Relaxed structures from a DFT study of the N-terminated rock-salt TiN(111) / C11b MoSi2(110) junction

They can include metastable forms and reference structures, such as a clean host or a free molecule. Learned potentials proposed many of the starting structures, and made any amorphous part.

The stack (15 Mo, 35 N, 30 Si and 28 Ti atoms), relaxed in r2SCAN under constraints:
108
Lattice="7.8772 0 0 -3.9478 6.8165 0 0 0 34" pbc="T T F"
N 0 0.002 6.5
N 5.062 0.976 6.5
N 2.248 1.95 6.5
N -0.567 2.924 6.5
N 4.496 3.898 6.5
N 1.681 4.871 6.5
N -1.133 5.845 6.5
Ti 1.687 0.327 7.726
Ti 6.75 1.301 7.726
Ti 3.935 2.274 7.726
Ti 1.121 3.248 7.726
Ti -1.694 4.222 7.726
Ti 3.369 5.196 7.726
Ti 0.554 6.17 7.726
N 3.375 0.651 8.952
N 0.56 1.625 8.952
N 5.623 2.599 8.952
N 2.808 3.572 8.952
N -0.006 4.546 8.952
N -2.821 5.52 8.952
N 2.242 6.494 8.952
Ti 0 0.002 10.178
Ti 5.062 0.975 10.178
Ti 2.248 1.949 10.178
Ti -0.567 2.923 10.178
Ti 4.496 3.897 10.178
Ti 1.681 4.871 10.178
Ti -1.133 5.844 10.178
N 1.686 0.321 11.401
N 6.755 1.303 11.402
N 3.936 2.275 11.391
N 1.116 3.247 11.395
N -1.688 4.226 11.397
N 3.365 5.202 11.401
N 0.555 6.161 11.395
Ti 3.382 0.667 12.605
Ti 5.611 2.597 12.617
Ti 2.821 3.568 12.611
Ti -2.828 5.515 12.649
Ti 2.241 6.499 12.646
Ti 0.564 1.622 12.651
Ti -0.003 4.543 12.656
N -1.135 5.846 13.848
N 5.067 0.979 13.862
N 2.248 1.943 13.86
N -0.572 2.92 13.858
N 4.493 3.901 13.871
N 1.687 4.865 13.852
N 3.926 6.814 13.882
Ti 3.93 2.27 15.027
Ti 1.685 0.285 15.091
Ti 6.772 1.314 15.088
Ti 1.122 3.284 15.091
Ti -1.667 4.194 15.097
Ti 3.339 5.2 15.09
Ti 0.519 6.158 15.068
N -0.001 4.561 16.042
N 0.647 1.6 16.239
N 3.313 0.677 16.257
N 5.619 2.505 16.324
N 2.846 3.611 16.311
N -2.868 5.448 16.286
N 2.214 6.593 16.307
Mo 0.048 0.006 17.764
Mo 3.899 2.269 17.823
Si 2.765 0.022 17.885
Si 1.189 2.247 17.88
Si -1.382 2.417 17.923
Si 2.572 4.451 17.923
Si -2.589 4.638 17.92
Si 1.368 6.685 17.915
Mo -0.011 4.546 18.148
Si 0.646 1.108 20.132
Mo 5.91 1.134 20.126
Si 3.292 1.156 20.143
Si -0.667 3.409 20.243
Mo 1.992 3.39 20.191
Si 4.578 3.398 20.177
Mo -1.998 5.696 20.199
Si 0.656 5.677 20.24
Si 3.295 5.692 20.166
Si 5.264 0.02 22.442
Mo 7.866 0.007 22.432
Si 6.552 2.249 22.443
Si 1.321 2.28 22.433
Mo 3.948 2.264 22.435
Mo -0.005 4.543 22.445
Si 2.614 4.525 22.43
Si -2.624 4.564 22.433
Si -1.331 6.806 22.435
Si 0.647 1.12 24.695
Si 3.29 1.15 24.695
Mo 5.907 1.135 24.695
Si -0.651 3.422 24.695
Mo 1.966 3.407 24.695
Si 4.583 3.392 24.695
Mo -1.976 5.679 24.695
Si 0.641 5.664 24.695
Si 3.284 5.694 24.695
Si 5.261 0.014 26.954
Si 1.319 2.286 26.954
Mo 3.937 2.271 26.954
Si 6.554 2.256 26.954
Mo -0.005 4.543 26.954
Si 2.612 4.528 26.954
Si -2.622 4.558 26.954
Mo -3.947 6.815 26.954
Si -1.33 6.801 26.954

One of the parted halves (35 N and 28 Ti atoms), relaxed in r2SCAN with the first 28 atoms held:
63
Lattice="7.8772 0 0 -3.9478 6.8165 0 0 0 34" pbc="T T F"
N 0 0.002 6.5
N 5.062 0.976 6.5
N 2.248 1.95 6.5
N -0.567 2.924 6.5
N 4.496 3.898 6.5
N 1.681 4.871 6.5
N -1.133 5.845 6.5
Ti 1.687 0.327 7.726
Ti 6.75 1.301 7.726
Ti 3.935 2.274 7.726
Ti 1.121 3.248 7.726
Ti -1.694 4.222 7.726
Ti 3.369 5.196 7.726
Ti 0.554 6.17 7.726
N 3.375 0.651 8.952
N 0.56 1.625 8.952
N 5.623 2.599 8.952
N 2.808 3.572 8.952
N -0.006 4.546 8.952
N -2.821 5.52 8.952
N 2.242 6.494 8.952
Ti 0 0.002 10.178
Ti 5.062 0.975 10.178
Ti 2.248 1.949 10.178
Ti -0.567 2.923 10.178
Ti 4.496 3.897 10.178
Ti 1.681 4.871 10.178
Ti -1.133 5.844 10.178
N 1.688 0.326 11.407
N 6.75 1.3 11.407
N 3.936 2.273 11.407
N 1.121 3.248 11.407
N -1.694 4.221 11.407
N 3.369 5.195 11.407
N 0.554 6.169 11.407
Ti 3.375 0.651 12.652
Ti 0.56 1.625 12.65
Ti 5.623 2.598 12.651
Ti 2.808 3.573 12.651
Ti -0.006 4.546 12.652
Ti -2.821 5.52 12.651
Ti 2.242 6.494 12.65
N 0 0.001 13.781
N 5.063 0.975 13.78
N 2.249 1.949 13.78
N -0.566 2.923 13.781
N 4.496 3.896 13.781
N 1.682 4.87 13.781
N -1.133 5.844 13.781
Ti 1.688 0.328 15.321
Ti 6.75 1.302 15.321
Ti 3.936 2.276 15.322
Ti 1.121 3.25 15.321
Ti -1.693 4.223 15.321
Ti 3.369 5.197 15.321
Ti 0.554 6.171 15.321
N 3.375 0.651 16.089
N 0.561 1.625 16.088
N 5.623 2.599 16.089
N 2.809 3.573 16.088
N -0.006 4.546 16.089
N -2.821 5.52 16.088
N 2.242 6.494 16.088

One of the parted halves (15 Mo and 30 Si atoms), relaxed in r2SCAN with the first 18 atoms held:
45
Lattice="7.8772 0 0 -3.9478 6.8165 0 0 0 34" pbc="T T F"
Si 0.647 1.12 24.695
Si 3.29 1.15 24.695
Mo 5.907 1.135 24.695
Si -0.651 3.422 24.695
Mo 1.966 3.407 24.695
Si 4.583 3.392 24.695
Mo -1.976 5.679 24.695
Si 0.641 5.664 24.695
Si 3.284 5.694 24.695
Si 5.261 0.014 26.954
Si 1.319 2.286 26.954
Mo 3.937 2.271 26.954
Si 6.554 2.256 26.954
Mo -0.005 4.543 26.954
Si 2.612 4.528 26.954
Si -2.622 4.558 26.954
Mo -3.947 6.815 26.954
Si -1.33 6.801 26.954
Si 5.272 0.026 17.927
Si 6.549 2.243 17.927
Si 1.329 2.299 17.927
Si 2.607 4.515 17.927
Si -2.612 4.571 17.927
Si -1.334 6.787 17.927
Mo 3.939 2.27 18.015
Mo -0.002 4.543 18.015
Mo -3.944 6.815 18.015
Si 0.648 1.117 20.156
Mo 5.909 1.135 20.202
Si 3.294 1.153 20.156
Si -0.647 3.425 20.156
Mo 1.968 3.407 20.202
Si 4.583 3.389 20.156
Mo -1.974 5.679 20.202
Si 0.642 5.661 20.156
Si 3.288 5.697 20.156
Si 5.258 0.007 22.433
Si 1.317 2.279 22.433
Mo 3.938 2.271 22.447
Si 6.559 2.263 22.433
Mo -0.004 4.543 22.447
Si 2.617 4.535 22.433
Si -2.625 4.551 22.433
Mo -3.946 6.815 22.447
Si -1.325 6.807 22.433
